Relaxed crystal structures

V3WTe7Se (R3m), relaxed in r2SCAN+rVV10:
{"group": "R3m", "cell": {"a": 3.569, "c": 82.732}, "sites": [["V", "3a", 0, 0, 0], ["V", "3a", 0, 0, 0.2481], ["V", "3a", 0, 0, 0.5042], ["W", "3a", 0, 0, 0.7526], ["Te", "3a", 0, 0, 0.0643], ["Te", "3a", 0, 0, 0.1076], ["Te", "3a", 0, 0, 0.3123], ["Te", "3a", 0, 0, 0.3545], ["Te", "3a", 0, 0, 0.6032], ["Te", "3a", 0, 0, 0.8165], ["Te", "3a", 0, 0, 0.8586], ["Se", "3a", 0, 0, 0.564]]}

GeVTe6 (C2/m), relaxed in r2SCAN+rVV10:
{"group": "C2/m", "cell": {"a": 14.26, "b": 3.938, "c": 17.465, "beta": 105.26}, "sites": [["Ge", "4i", 0.2213, 0, 0.4054], ["V", "4i", 0.234, 0, 0.2603], ["Te", "4i", 0.0921, 0, 0.1167], ["Te", "4i", 0.1286, 0, 0.6524], ["Te", "4i", 0.1811, 0, 0.8157], ["Te", "4i", 0.3446, 0, 0.9825], ["Te", "4i", 0.3751, 0, 0.5379], ["Te", "4i", 0.41, 0, 0.7456]]}

CuV2Te4 (Fd-3m), relaxed in r2SCAN+rVV10:
{"group": "Fd-3m", "origin": 2, "cell": {"a": 11.191}, "sites": [["Cu", "8a", 0.125, 0.125, 0.125], ["V", "16d", 0.5, 0.5, 0.5], ["Te", "32e", 0.2546, 0.2546, 0.2546]]}

MnVTe3 (R-3), relaxed in r2SCAN+rVV10:
{"group": "R-3", "cell": {"a": 6.883, "c": 18.745}, "sites": [["Mn", "3a", 0, 0, 0], ["Mn", "3b", 0, 0, 0.5], ["V", "6c", 0, 0, 0.3301], ["Te", "18f", 0.3375, 0.0037, 0.2509]]}
